Relaxed structures from a DFT study of the intrinsic stacking fault on (111) in a random diamond-cubic Ge0.833Sn0.167 alloy

They can include metastable forms and reference structures, such as a clean host or a free molecule. Learned potentials proposed many of the starting structures, and made any amorphous part.

The alloy (Ge120Sn24), relaxed in r2SCAN:
144
Lattice="12.367 -7.1401 0 0 14.2802 0 2.0612 1.19 20.2307" pbc="T T T"
Ge 6.221 8.293 0.249
Ge 12.304 4.799 0.345
Ge 2.079 8.25 0.322
Sn 4.169 11.882 0.344
Ge 12.272 -2.341 0.425
Ge 2.046 1.157 0.409
Sn 10.363 1.241 0.446
Ge 8.244 4.801 0.409
Ge 10.315 8.342 0.449
Ge 8.238 -2.556 0.497
Ge 6.036 1.296 0.504
Ge 4.21 4.847 0.464
Ge 12.205 4.854 2.793
Ge 12.325 -2.376 2.917
Ge 2.082 1.323 2.871
Ge 8.24 4.724 2.922
Sn 2.099 8.258 2.941
Sn 6.279 8.308 2.869
Ge 4.26 11.931 2.948
Ge 8.271 -2.41 2.981
Ge 10.148 1.101 3.036
Ge 6.125 1.191 2.975
Ge 4.159 4.702 2.95
Ge 10.336 8.364 2.956
Ge 12.39 -4.731 3.718
Ge 10.245 5.989 3.74
Ge 4.206 9.622 3.71
Sn 2.036 13.122 3.674
Ge 6.251 -1.171 3.804
Ge 10.288 -1.226 3.817
Ge 4.12 2.371 3.794
Ge 8.167 2.351 3.773
Sn 12.192 2.46 3.84
Ge 2.072 5.762 3.783
Ge 6.191 5.841 3.789
Ge 8.362 9.571 3.835
Ge 12.45 -4.702 6.232
Ge 10.296 -1.204 6.332
Ge 6.258 -1.122 6.321
Ge 8.195 2.336 6.284
Ge 4.148 2.379 6.311
Ge 2.04 5.756 6.267
Ge 10.27 5.84 6.251
Ge 6.222 5.905 6.28
Sn 4.248 9.579 6.32
Ge 8.239 9.585 6.313
Ge 12.154 2.415 6.447
Sn 2.018 13.112 6.446
Ge 8.241 4.682 7.03
Ge 12.328 -2.417 7.14
Ge 4.16 4.736 7.082
Sn 1.948 8.246 7.06
Ge 8.249 -2.354 7.177
Ge 10.19 1.149 7.207
Ge 6.187 1.204 7.152
Ge 2.071 1.351 7.204
Ge 6.343 8.25 7.158
Sn 10.356 8.313 7.177
Ge 4.273 12.027 7.248
Ge 12.222 4.708 7.29
Ge 4.199 4.693 9.557
Ge 12.234 -2.469 9.651
Ge 8.229 -2.384 9.694
Ge 6.189 1.147 9.668
Ge 10.226 1.137 9.737
Ge 2.052 1.259 9.705
Sn 8.307 4.72 9.676
Ge 6.344 8.299 9.654
Ge 4.18 12.075 9.709
Ge 12.345 4.804 9.772
Sn 1.949 8.375 9.8
Ge 10.369 8.366 9.824
Ge 4.167 2.374 10.41
Ge 6.131 5.961 10.424
Ge 6.22 -1.169 10.548
Ge 2.075 13.135 10.501
Ge 12.38 -4.738 10.575
Ge 10.27 -1.227 10.555
Ge 8.191 2.249 10.578
Ge 12.172 2.452 10.619
Sn 2.042 5.758 10.613
Ge 10.395 6.045 10.582
Ge 8.311 9.544 10.555
Sn 4.266 9.625 10.606
Ge 6.181 -1.242 13.033
Sn 4.079 2.372 13.039
Sn 6.107 5.921 13.039
Ge 10.465 6.035 13.006
Ge 8.261 9.686 13.039
Ge 2.073 13.046 12.995
Ge 12.358 -4.698 13.055
Ge 10.302 -1.191 13.07
Ge 8.192 2.264 13.053
Ge 12.425 2.298 13.074
Ge 2.021 5.908 13.225
Ge 4.148 9.557 13.229
Ge 4.116 -0.124 13.789
Ge 12.474 7.202 13.776
Ge 10.321 -3.53 13.902
Ge 8.194 -0.077 13.871
Ge 12.356 -0.043 13.896
Sn 10.315 3.586 13.926
Ge 2.032 10.693 13.886
Ge 6.259 3.475 13.974
Ge 1.954 3.59 14.031
Ge 4.008 7.194 13.98
Sn 8.361 7.247 13.963
Ge 6.215 10.724 13.96
Ge 8.144 -0.07 16.341
Ge 10.327 -3.549 16.409
Ge 12.446 -0.089 16.375
Sn 4.131 0.111 16.409
Ge 6.251 3.624 16.438
Ge 4.14 7.157 16.424
Sn 12.375 7.173 16.405
Ge 1.925 10.582 16.379
Ge 6.316 10.624 16.439
Ge 2.04 3.624 16.493
Ge 10.244 3.693 16.536
Ge 8.259 7.166 16.59
Ge 4.147 4.79 17.138
Ge 8.298 -2.39 17.231
Sn 10.285 1.156 17.151
Ge 2.065 8.247 17.233
Ge 12.358 -2.384 17.3
Ge 6.29 1.302 17.286
Ge 12.348 4.696 17.303
Ge 6.194 8.29 17.273
Ge 10.251 8.409 17.334
Sn 4.095 11.767 17.287
Ge 2.052 1.349 17.389
Ge 8.228 4.826 17.376
Ge 8.354 -2.48 19.703
Ge 2.124 8.275 19.722
Ge 12.356 -2.396 19.816
Ge 6.163 1.3 19.767
Sn 4.136 4.803 19.767
Ge 12.339 4.879 19.764
Ge 6.218 8.343 19.751
Ge 10.35 8.346 19.802
Sn 10.15 1.099 19.889
Ge 2.058 1.222 19.851
Ge 8.252 4.817 19.862
Ge 4.007 11.818 19.892

The alloy (Ge120Sn24), relaxed in r2SCAN:
144
Lattice="12.367 -7.1401 0 0 14.2802 0 -2.0612 1.19 20.2307" pbc="T T T"
Sn 4.169 -2.401 0.339
Ge 2.083 8.247 0.268
Ge 6.215 8.298 0.28
Ge 10.316 -5.943 0.433
Ge 12.283 -2.352 0.433
Ge 2.038 1.158 0.405
Ge 8.244 4.81 0.392
Ge 12.297 4.804 0.364
Ge 8.226 -2.562 0.485
Ge 6.031 1.291 0.493
Sn 10.37 1.252 0.504
Ge 4.202 4.851 0.468
Ge -0.166 12.001 2.821
Ge 10.342 -5.926 2.932
Ge 4.262 -2.355 2.943
Ge 2.072 1.322 2.867
Ge 8.244 4.74 2.894
Ge -0.025 4.75 2.929
Sn 2.111 8.249 2.864
Sn 6.272 8.309 2.915
Ge 8.257 -2.422 2.961
Ge 6.112 1.188 2.96
Ge 4.151 4.708 2.96
Ge 10.159 1.123 3.111
Sn 2.047 -1.155 3.669
Ge 0.012 2.386 3.745
Ge 8.131 2.39 3.75
Ge 4.17 9.619 3.712
Ge 8.393 -4.717 3.828
Ge 10.281 -1.259 3.772
Ge 6.246 -1.173 3.808
Ge 4.107 2.368 3.78
Ge 2.076 5.804 3.799
Ge 6.201 5.82 3.786
Ge 10.23 5.999 3.769
Sn -0.098 9.6 3.85
Ge 8.098 2.432 6.245
Ge 8.403 -4.735 6.306
Ge 10.306 -1.34 6.256
Ge 6.253 -1.149 6.335
Ge 0.025 2.369 6.281
Ge 4.097 2.378 6.291
Ge 6.209 5.801 6.269
Ge 2.041 5.906 6.293
Ge 10.259 5.941 6.307
Sn 4.078 9.584 6.32
Sn 2.051 -1.129 6.437
Ge 0.044 9.592 6.461
Sn 10.234 1.154 7.026
Ge 4.128 4.729 7.042
Ge 0 4.708 7.071
Ge 10.373 -5.965 7.15
Ge 8.263 -2.408 7.158
Ge 6.142 1.217 7.172
Ge 2.064 1.347 7.218
Ge 8.234 4.722 7.159
Sn 6.319 8.245 7.202
Ge 1.992 8.267 7.2
Ge 4.248 -2.268 7.279
Ge -0.105 11.915 7.26
Ge 0.06 4.683 9.548
Ge 10.309 -5.938 9.673
Ge 8.118 -2.471 9.663
Ge 2.064 1.188 9.707
Ge 6.126 1.158 9.717
Sn 4.178 4.729 9.685
Ge 8.261 4.792 9.688
Ge 2.171 8.297 9.684
Ge -0.006 12.06 9.721
Ge 4.138 -2.366 9.753
Sn 10.169 1.235 9.772
Ge 6.252 8.35 9.834
Ge 0.018 2.372 10.417
Ge 1.99 5.951 10.432
Ge 2.074 -1.167 10.512
Ge 6.302 6.019 10.548
Ge 10.299 5.981 10.538
Ge 4.181 9.534 10.547
Ge 8.275 -4.756 10.553
Sn 10.286 -1.374 10.614
Ge 6.171 -1.203 10.577
Ge 4.087 2.258 10.588
Ge 8.054 2.469 10.611
Sn 0.104 9.619 10.636
Ge 8.249 -4.703 13.04
Sn -0.055 2.373 13.044
Sn 1.98 5.915 13.046
Ge 10.305 5.905 13.023
Ge 6.364 6.015 12.98
Ge 4.139 9.677 13.031
Ge 2.051 13.036 13.009
Ge 6.193 -1.179 13.081
Ge 4.084 2.264 13.06
Ge 8.307 2.308 13.072
Ge 10.27 -1.225 13.226
Ge 0.016 9.556 13.25
Ge 8.346 7.203 13.789
Ge -0.006 14.155 13.782
Ge 6.207 -3.531 13.884
Ge 4.072 -0.081 13.866
Ge 8.243 -0.033 13.9
Sn 6.201 3.585 13.941
Ge 10.274 3.553 13.907
Sn 4.256 7.232 13.937
Ge 10.197 -3.544 14.034
Ge 2.139 3.467 13.969
Ge -0.112 7.195 13.995
Ge 2.093 10.723 13.951
Ge 4.022 -0.073 16.343
Ge 6.208 -3.55 16.396
Ge 8.326 -0.085 16.378
Sn 0.008 0.111 16.398
Ge 10.167 3.439 16.396
Ge 2.13 3.619 16.433
Ge 0.016 7.157 16.436
Sn 8.243 7.172 16.416
Ge 2.191 10.623 16.431
Ge 10.283 -3.514 16.495
Ge 6.125 3.693 16.55
Ge 4.145 7.158 16.567
Ge 0.025 4.786 17.134
Ge 4.173 -2.398 17.22
Ge 10.302 1.105 17.248
Sn 6.163 1.155 17.163
Ge 8.233 -2.382 17.301
Ge 2.162 1.299 17.284
Ge 8.226 4.696 17.318
Ge 2.082 8.285 17.257
Ge 6.119 8.415 17.332
Sn -0.031 11.773 17.284
Ge 10.294 -5.794 17.381
Ge 4.101 4.825 17.376
Ge 10.352 1.13 19.736
Ge 2.107 8.34 19.735
Ge 4.225 11.793 19.692
Ge 10.3 -5.922 19.842
Ge 8.232 -2.395 19.819
Ge 2.032 1.297 19.764
Sn 0.015 4.799 19.758
Ge 8.216 4.876 19.776
Ge 6.215 8.355 19.8
Sn 6.04 1.105 19.905
Ge 4.122 4.82 19.865
Ge -0.125 11.827 19.889

The alloy (Ge120Sn24), relaxed in r2SCAN:
144
Lattice="12.367 -7.1401 0 0 14.2802 0 0 -2.38 20.2329" pbc="T T T"
Sn 4.167 -2.409 0.338
Ge 2.081 8.256 0.279
Ge 6.218 8.3 0.26
Ge 10.307 -5.942 0.424
Ge 2.046 1.15 0.406
Sn 10.374 1.251 0.439
Ge 8.24 4.809 0.42
Ge 12.302 4.794 0.362
Ge 8.233 -2.571 0.486
Ge 12.28 -2.344 0.465
Ge 6.035 1.29 0.51
Ge 4.208 4.855 0.453
Ge 12.21 4.842 2.818
Ge 10.323 -5.921 2.918
Ge 4.255 -2.369 2.94
Ge 2.081 1.317 2.867
Ge 4.161 4.729 2.934
Ge 8.243 4.74 2.939
Sn 2.103 8.272 2.883
Sn 6.274 8.32 2.888
Ge 8.255 -2.429 2.963
Ge 12.335 -2.372 2.977
Ge 10.166 1.126 3.025
Ge 6.124 1.19 2.984
Sn 2.048 -1.167 3.673
Ge 0 2.37 3.706
Ge 10.257 6.007 3.745
Ge 4.182 9.609 3.732
Ge 6.24 -1.194 3.792
Ge 10.245 -1.208 3.775
Ge 4.114 2.402 3.763
Ge 8.18 2.362 3.757
Ge 2.108 5.824 3.802
Ge 6.186 5.855 3.797
Ge 8.374 -4.72 3.856
Sn 12.231 2.44 3.874
Ge 12.362 -4.864 6.212
Ge 6.226 -1.198 6.305
Ge 10.167 -1.161 6.264
Ge 8.225 2.285 6.254
Ge 4.126 2.434 6.269
Ge 2.142 5.98 6.29
Ge 6.141 5.976 6.283
Ge 10.365 5.972 6.26
Ge 8.309 -4.772 6.355
Sn 2.067 -1.213 6.444
Sn 4.152 9.538 6.35
Ge 12.277 2.359 6.497
Sn 12.331 -2.391 7.013
Ge 6.173 1.17 7.022
Ge 10.342 -5.987 7.139
Ge 2.075 1.31 7.119
Ge 4.156 4.796 7.141
Ge 8.229 -2.394 7.194
Ge 10.225 1.139 7.183
Sn 8.248 4.737 7.182
Ge 1.98 8.308 7.198
Ge 6.3 8.277 7.185
Ge 4.271 -2.317 7.282
Ge 12.256 4.711 7.275
Ge 2.127 1.167 9.58
Ge 4.25 4.756 9.649
Ge 10.195 -6.045 9.651
Ge 4.159 -2.415 9.749
Ge 8.195 -2.422 9.731
Sn 6.229 1.158 9.671
Ge 10.291 1.211 9.703
Ge 6.2 8.306 9.692
Ge 2.075 8.463 9.675
Sn 12.25 -2.325 9.761
Ge 8.293 4.791 9.826
Ge 12.325 4.778 9.755
Ge 2.089 -1.188 10.39
Ge 4.068 2.414 10.432
Ge 8.228 -4.794 10.546
Ge 12.365 2.385 10.521
Ge 8.344 2.458 10.548
Ge 4.148 9.507 10.505
Sn 12.339 -4.929 10.631
Ge 6.163 -1.309 10.606
Ge 10.123 -1.112 10.614
Sn 2.181 6.046 10.639
Ge 6.238 5.965 10.562
Ge 10.305 5.966 10.587
Sn 2.012 -1.19 13.024
Sn 4.052 2.361 13.046
Ge 8.418 2.455 12.98
Ge 6.197 6.11 13.044
Ge 0.007 9.46 13.009
Ge 4.114 9.452 13.002
Ge 8.246 -4.758 13.064
Ge 6.151 -1.297 13.073
Ge 10.372 -1.267 13.073
Ge 10.292 6.015 13.062
Ge 12.323 -4.789 13.239
Ge 2.081 5.983 13.254
Ge 10.412 3.632 13.774
Ge 2.057 10.589 13.764
Ge 6.13 -3.651 13.854
Ge 10.291 -3.603 13.902
Sn 8.27 0.022 13.941
Ge 12.337 -0.022 13.912
Ge 8.258 7.185 13.904
Ge 12.259 -7.114 14.031
Ge 4.199 -0.092 13.969
Ge 1.95 3.624 13.994
Sn 6.318 3.67 13.955
Ge 4.153 7.152 13.961
Ge 6.081 -3.643 16.33
Ge 10.381 -3.655 16.38
Ge 12.227 -0.131 16.399
Ge 4.19 0.053 16.438
Ge 2.08 3.585 16.435
Sn 10.309 3.605 16.403
Ge 4.253 7.054 16.436
Ge 8.266 7.165 16.412
Sn 2.071 10.826 16.387
Ge 12.347 -7.086 16.494
Ge 8.19 0.125 16.55
Ge 6.203 3.591 16.581
Ge 2.084 1.216 17.147
Sn 8.218 -2.417 17.16
Ge 0.001 4.668 17.243
Ge 6.233 8.317 17.223
Ge 10.3 -5.952 17.304
Ge 4.227 -2.273 17.283
Ge 10.287 1.133 17.316
Ge 4.139 4.718 17.263
Ge 8.184 4.839 17.333
Sn 2.032 8.205 17.275
Ge 6.167 1.253 17.38
Ge 12.358 4.912 17.384
Ge 0.061 4.691 19.729
Ge 4.164 4.775 19.739
Ge 6.289 8.225 19.691
Ge 10.302 -5.965 19.822
Ge 4.102 -2.278 19.767
Sn 2.071 1.229 19.776
Ge 10.274 1.317 19.773
Ge 8.278 4.775 19.799
Sn 8.092 -2.476 19.903
Ge 6.19 1.244 19.87
Ge 12.363 4.783 19.85
Ge 1.938 8.255 19.877

The alloy (Ge120Sn24), relaxed in r2SCAN:
144
Lattice="12.367 -7.1401 0 0 14.2802 0 -2.0612 1.19 20.2273" pbc="T T T"
Ge 12.303 4.809 0.33
Ge 2.081 8.246 0.316
Ge 6.209 8.297 0.273
Ge 2.033 1.159 0.418
Ge 4.214 4.837 0.43
Ge 8.242 4.809 0.425
Sn 4.17 11.87 0.37
Ge 10.309 -5.935 0.457
Ge 8.218 -2.555 0.467
Ge 12.275 -2.349 0.466
Ge 6.04 1.297 0.523
Sn 10.379 1.25 0.485
Ge -0.165 12.016 2.775
Ge 8.239 -2.407 2.938
Ge 2.061 1.324 2.882
Ge 4.166 4.686 2.908
Ge 8.238 4.736 2.939
Sn 2.102 8.241 2.926
Sn 6.253 8.308 2.903
Ge 10.318 -5.909 2.958
Ge 4.252 -2.365 2.975
Ge 6.13 1.195 2.994
Ge -0.037 4.755 2.969
Ge 10.179 1.124 3.087
Sn 2.035 -1.156 3.672
Ge 10.246 6.004 3.747
Ge 8.347 -4.69 3.82
Ge 6.238 -1.17 3.813
Ge 10.248 -1.24 3.78
Ge -0.005 2.392 3.762
Ge 4.11 2.365 3.778
Ge 8.181 2.371 3.783
Ge 2.12 5.758 3.781
Ge 6.169 5.826 3.785
Sn -0.116 9.637 3.842
Ge 4.171 9.606 3.757
Ge 10.17 -1.25 6.247
Ge 2.155 5.791 6.242
Ge 10.362 5.922 6.239
Ge 8.268 -4.649 6.278
Ge 6.221 -1.133 6.315
Ge -0.022 2.39 6.273
Ge 4.122 2.353 6.268
Ge 8.234 2.385 6.269
Ge 6.132 5.829 6.252
Sn 2.064 -1.147 6.429
Sn 4.152 9.494 6.358
Ge -0.04 9.665 6.437
Ge 6.165 3.511 7.044
Sn -0.002 7.105 6.955
Ge 10.306 -3.567 7.1
Ge 8.23 0.035 7.124
Ge 2.072 3.477 7.112
Ge 4.144 6.972 7.144
Sn 8.226 7.149 7.134
Ge 6.291 -3.458 7.194
Ge -0.113 0.07 7.19
Ge 4.243 0.063 7.208
Ge 10.238 3.611 7.155
Ge 2.007 10.685 7.31
Ge 10.282 -3.72 9.586
Ge 8.154 0.029 9.639
Ge 2.06 3.479 9.607
Ge 6.248 -3.523 9.701
Ge 4.131 -0.001 9.714
Sn 6.14 3.574 9.697
Ge 10.199 3.659 9.655
Sn 0.129 7.072 9.704
Ge 4.184 7.152 9.657
Ge 2.188 10.801 9.748
Ge -0.037 14.262 9.689
Ge 8.258 7.19 9.779
Ge -0.016 2.364 10.4
Ge 8.255 -4.748 10.529
Ge 2.075 -1.149 10.497
Ge 2.261 5.804 10.456
Ge 6.22 6.076 10.519
Ge 4.193 9.558 10.499
Sn 10.209 -1.311 10.589
Ge 6.162 -1.163 10.56
Ge 4.005 2.297 10.566
Ge 8.301 2.331 10.553
Ge 10.273 5.97 10.555
Sn 0.013 9.673 10.631
Ge 8.239 -4.7 13.036
Sn -0.056 2.368 13.045
Ge 6.333 6.047 12.97
Ge 4.16 9.676 13.013
Ge 2.047 13.042 13.011
Ge 6.185 -1.166 13.09
Ge 4.055 2.277 13.058
Ge 8.368 2.274 13.05
Sn 2.034 5.892 13.072
Ge 10.312 5.885 13.053
Ge 10.236 -1.209 13.218
Ge -0.01 9.561 13.258
Ge 8.34 7.202 13.78
Ge -0.009 14.154 13.81
Ge 6.206 -3.522 13.894
Ge 4.062 -0.07 13.87
Ge 8.232 -0.03 13.942
Sn 6.225 3.578 13.861
Ge 2.094 10.716 13.919
Ge 10.192 -3.535 14.01
Ge 2.127 3.456 14.014
Ge 10.273 3.548 13.962
Ge -0.109 7.181 13.953
Sn 4.259 7.256 13.992
Ge 4.018 -0.067 16.347
Ge 6.207 -3.547 16.408
Ge 8.32 -0.082 16.41
Sn 0.011 0.112 16.425
Ge 10.166 3.438 16.435
Ge 0.023 7.149 16.408
Sn 8.24 7.173 16.41
Ge 2.193 10.617 16.405
Ge 10.28 -3.507 16.476
Ge 2.124 3.611 16.468
Ge 6.141 3.69 16.488
Ge 4.147 7.169 16.609
Ge 0.018 4.787 17.14
Ge 4.167 -2.398 17.212
Sn 6.158 1.167 17.161
Ge 8.237 -2.384 17.309
Ge 10.317 1.094 17.254
Ge 2.167 1.293 17.319
Ge 8.218 4.698 17.319
Ge 2.072 8.289 17.26
Sn -0.017 11.764 17.291
Ge 10.289 -5.783 17.373
Ge 4.124 4.814 17.357
Ge 6.129 8.417 17.353
Ge -1.998 8.262 19.742
Ge 2.097 8.342 19.739
Ge 4.217 11.792 19.683
Ge 10.294 -5.91 19.836
Ge 8.234 -2.395 19.826
Ge 2.039 1.292 19.8
Sn 0.003 4.799 19.765
Ge 4.144 4.808 19.848
Ge 8.209 4.88 19.777
Ge 6.22 8.353 19.82
Sn 6.037 1.116 19.901
Ge -0.113 11.816 19.895

The alloy (Ge120Sn24), relaxed in r2SCAN:
144
Lattice="12.367 -7.1401 0 0 14.2802 0 0 -2.38 20.228" pbc="T T T"
Ge 12.301 4.811 0.327
Ge 2.087 8.245 0.305
Ge 6.21 8.304 0.277
Sn 4.17 -2.408 0.365
Ge 2.031 1.157 0.432
Ge 4.211 4.839 0.437
Ge 8.245 4.802 0.416
Ge 10.309 -5.939 0.453
Ge 8.224 -2.561 0.466
Ge 12.28 -2.347 0.465
Sn 10.374 1.249 0.484
Ge 6.046 1.296 0.526
Ge 12.2 4.871 2.769
Ge 8.249 -2.416 2.935
Ge 2.059 1.318 2.898
Ge 4.162 4.69 2.914
Ge 8.242 4.724 2.931
Sn 2.111 8.239 2.913
Sn 6.259 8.315 2.906
Ge 10.319 -5.916 2.959
Ge 4.261 -2.365 2.972
Ge 12.335 -2.384 2.969
Ge 6.141 1.191 3
Ge 10.179 1.117 3.082
Sn 2.035 -1.17 3.668
Ge 10.242 5.996 3.743
Ge 8.355 -4.693 3.836
Ge 12.355 -4.745 3.77
Ge 6.256 -1.178 3.81
Ge 10.253 -1.243 3.774
Ge 4.116 2.366 3.771
Ge 8.192 2.365 3.8
Sn 12.255 2.487 3.821
Ge 2.116 5.767 3.796
Ge 6.177 5.829 3.766
Ge 4.172 9.609 3.756
Ge 10.176 -1.249 6.24
Ge 6.144 5.836 6.226
Ge 10.358 5.914 6.233
Ge 8.273 -4.652 6.3
Ge 12.328 -4.736 6.287
Ge 6.248 -1.15 6.311
Ge 4.131 2.358 6.254
Ge 8.256 2.38 6.295
Ge 2.155 5.799 6.263
Sn 2.058 -1.169 6.422
Ge 12.331 2.508 6.412
Sn 4.146 9.49 6.358
Sn 12.356 -0.039 6.993
Ge 6.18 3.526 7.018
Ge 10.292 -3.54 7.142
Ge 4.257 0.048 7.137
Ge 2.072 3.478 7.095
Ge 4.163 6.967 7.135
Sn 8.227 7.143 7.147
Ge 12.247 -7.072 7.152
Ge 6.285 -3.475 7.206
Ge 8.251 0.021 7.16
Ge 10.275 3.61 7.176
Ge 1.99 10.657 7.317
Ge 12.304 -7.251 9.628
Ge 10.189 -3.545 9.65
Ge 4.141 -0.049 9.614
Ge 2.135 3.465 9.574
Ge 4.271 7.202 9.635
Ge 6.203 -3.538 9.716
Ge 8.207 -0.022 9.7
Sn 6.207 3.594 9.66
Ge 10.307 3.626 9.69
Sn 12.27 0.025 9.756
Ge 8.286 7.2 9.796
Ge 2.07 10.697 9.769
Ge 2.059 -1.187 10.369
Ge 4.074 2.26 10.428
Sn 12.338 -4.79 10.547
Ge 6.149 -1.189 10.527
Ge 8.364 2.334 10.488
Ge 4.153 9.533 10.495
Ge 8.222 -4.727 10.576
Ge 10.154 -1.271 10.585
Ge 12.35 2.511 10.587
Sn 2.216 5.886 10.606
Ge 10.284 5.956 10.561
Ge 6.251 6.088 10.587
Ge 8.422 2.451 12.948
Ge 6.134 -1.271 13.033
Sn 2.013 -1.192 13.021
Ge 4.12 9.45 13.013
Ge 8.246 -4.729 13.101
Ge 10.375 -1.302 13.068
Sn 4.04 2.342 13.055
Ge 10.292 6.001 13.058
Ge 6.206 6.13 13.073
Ge 0 9.491 13.068
Ge 12.318 -4.751 13.195
Ge 2.086 5.951 13.242
Ge 10.391 3.632 13.811
Ge 2.068 10.592 13.8
Ge 6.123 -3.625 13.859
Ge 10.297 -3.607 13.945
Sn 8.273 0.018 13.909
Ge 12.341 -0.031 13.893
Sn 6.319 3.666 13.937
Ge 8.268 7.197 13.916
Ge 12.258 -7.09 13.984
Ge 4.194 -0.1 13.987
Ge 1.944 3.612 14.013
Ge 4.144 7.147 13.962
Ge 6.074 -3.624 16.339
Ge 10.388 -3.657 16.411
Ge 12.233 -0.136 16.389
Sn 10.291 3.606 16.431
Ge 4.242 7.055 16.435
Ge 8.27 7.171 16.42
Sn 2.079 10.831 16.417
Ge 12.342 -7.067 16.458
Ge 4.188 0.047 16.451
Ge 8.194 0.123 16.522
Ge 2.078 3.579 16.45
Ge 6.207 3.592 16.572
Ge 2.08 1.212 17.145
Sn 8.221 -2.406 17.159
Ge 6.226 8.324 17.212
Ge 10.303 -5.953 17.315
Ge 4.228 -2.264 17.32
Ge 10.288 1.123 17.309
Ge 0.005 4.675 17.26
Ge 4.141 4.718 17.261
Sn 2.03 8.204 17.29
Ge 6.175 1.253 17.365
Ge 8.175 4.85 17.351
Ge 12.352 4.936 17.361
Ge 0.06 4.699 19.746
Ge 4.166 4.77 19.739
Ge 6.279 8.228 19.682
Ge 10.3 -5.966 19.829
Ge 4.099 -2.27 19.804
Sn 2.065 1.224 19.77
Ge 10.276 1.305 19.767
Ge 8.274 4.783 19.819
Ge 12.357 4.804 19.829
Sn 8.098 -2.46 19.899
Ge 6.199 1.242 19.855
Ge 1.943 8.25 19.894

The alloy (Ge120Sn24), relaxed in r2SCAN:
144
Lattice="12.367 -7.1401 0 0 14.2802 0 2.0612 1.19 20.2278" pbc="T T T"
Ge 12.304 4.809 0.335
Ge 2.082 8.242 0.318
Ge 6.214 8.303 0.288
Ge 2.03 1.159 0.419
Ge 4.208 4.838 0.44
Ge 8.251 4.802 0.421
Sn 4.172 11.876 0.37
Ge 8.22 -2.558 0.465
Ge 12.278 -2.348 0.451
Sn 10.377 1.249 0.474
Ge 6.046 1.298 0.519
Ge 10.311 8.341 0.454
Ge 12.205 4.872 2.779
Ge 8.249 -2.408 2.935
Ge 2.059 1.324 2.882
Ge 4.161 4.688 2.918
Ge 8.254 4.727 2.935
Sn 2.109 8.239 2.929
Sn 6.264 8.321 2.92
Ge 12.333 -2.386 2.954
Ge 6.141 1.198 2.993
Ge 10.324 8.363 2.957
Ge 4.262 11.923 2.978
Ge 10.186 1.115 3.071
Sn 2.036 13.123 3.669
Ge 12.356 -4.745 3.755
Ge 6.254 -1.165 3.811
Ge 10.257 -1.243 3.771
Ge 4.11 2.361 3.773
Ge 8.2 2.362 3.785
Sn 12.249 2.488 3.831
Ge 2.106 5.757 3.791
Ge 6.182 5.826 3.759
Ge 10.254 5.998 3.766
Ge 4.17 9.615 3.767
Ge 8.369 9.596 3.833
Ge 10.184 -1.25 6.24
Ge 6.147 5.825 6.213
Ge 12.333 -4.737 6.265
Ge 6.245 -1.134 6.311
Ge 4.117 2.341 6.262
Ge 8.262 2.37 6.274
Ge 2.134 5.782 6.255
Ge 10.372 5.917 6.27
Ge 8.298 9.641 6.293
Ge 12.314 2.511 6.422
Sn 4.14 9.5 6.372
Sn 2.054 13.13 6.424
Sn 12.355 -0.034 7.007
Ge 6.182 3.5 6.978
Ge 2.055 3.462 7.108
Ge 4.146 6.952 7.081
Sn 8.226 7.154 7.13
Ge 10.325 -3.537 7.154
Ge 4.249 0.04 7.182
Ge 8.259 0.021 7.152
Ge 10.255 3.6 7.205
Ge 12.263 7.238 7.194
Ge 6.307 10.819 7.17
Ge 1.968 10.682 7.31
Ge 2.017 3.387 9.597
Sn 6.195 3.533 9.604
Ge 4.245 7.08 9.561
Ge 10.322 -3.567 9.678
Ge 4.14 -0.054 9.678
Ge 8.242 -0.018 9.69
Ge 10.264 3.628 9.734
Ge 12.313 7.174 9.694
Ge 6.33 10.806 9.661
Sn 12.281 0.038 9.775
Ge 8.28 7.216 9.772
Ge 1.956 10.784 9.755
Ge 4.034 2.282 10.433
Ge 6.252 6.021 10.448
Ge 12.33 -4.763 10.519
Ge 6.201 -1.167 10.528
Ge 10.296 5.994 10.507
Sn 4.16 9.549 10.527
Ge 8.303 9.58 10.539
Ge 2.031 13.131 10.49
Ge 10.176 -1.268 10.615
Ge 8.322 2.305 10.559
Ge 12.314 2.525 10.61
Sn 2.194 5.817 10.591
Ge 12.346 -4.701 13.031
Ge 6.172 -1.248 13.033
Ge 10.462 6.034 12.962
Ge 8.275 9.692 13.04
Ge 2.066 13.047 13.007
Ge 10.273 -1.194 13.122
Sn 4.053 2.348 13.063
Ge 8.218 2.273 13.055
Ge 12.458 2.318 13.082
Sn 6.116 5.931 13.068
Ge 2.045 5.931 13.219
Ge 4.131 9.532 13.19
Ge 4.112 -0.14 13.818
Ge 12.461 7.203 13.771
Ge 10.324 -3.535 13.928
Ge 8.176 -0.067 13.893
Ge 12.36 -0.036 13.884
Sn 10.335 3.598 13.925
Ge 2.05 10.696 13.912
Ge 6.203 10.708 13.927
Ge 6.257 3.466 13.959
Ge 1.939 3.603 14.01
Ge 4.015 7.199 14.009
Sn 8.379 7.251 13.972
Ge 10.328 -3.555 16.428
Ge 8.132 -0.062 16.361
Ge 12.449 -0.088 16.369
Sn 4.128 0.103 16.432
Ge 6.249 3.616 16.432
Ge 4.145 7.161 16.446
Sn 12.359 7.173 16.404
Ge 1.938 10.582 16.401
Ge 6.302 10.613 16.414
Ge 2.028 3.633 16.475
Ge 10.256 3.695 16.532
Ge 8.268 7.166 16.596
Ge 4.139 4.784 17.127
Ge 8.28 -2.4 17.213
Sn 10.287 1.158 17.15
Ge 2.062 8.242 17.246
Ge 12.356 -2.381 17.308
Ge 6.279 1.303 17.313
Ge 12.353 4.697 17.307
Ge 6.202 8.289 17.277
Sn 4.102 11.762 17.308
Ge 2.039 1.355 17.371
Ge 8.231 4.82 17.368
Ge 10.245 8.408 17.36
Ge 8.336 -2.488 19.684
Ge 2.119 8.266 19.735
Ge 12.356 -2.395 19.824
Ge 2.049 1.227 19.834
Ge 6.157 1.3 19.797
Sn 4.127 4.795 19.755
Ge 12.34 4.878 19.766
Ge 6.226 8.344 19.753
Ge 10.339 8.348 19.826
Sn 10.161 1.11 19.891
Ge 8.259 4.813 19.858
Ge 4.009 11.816 19.909
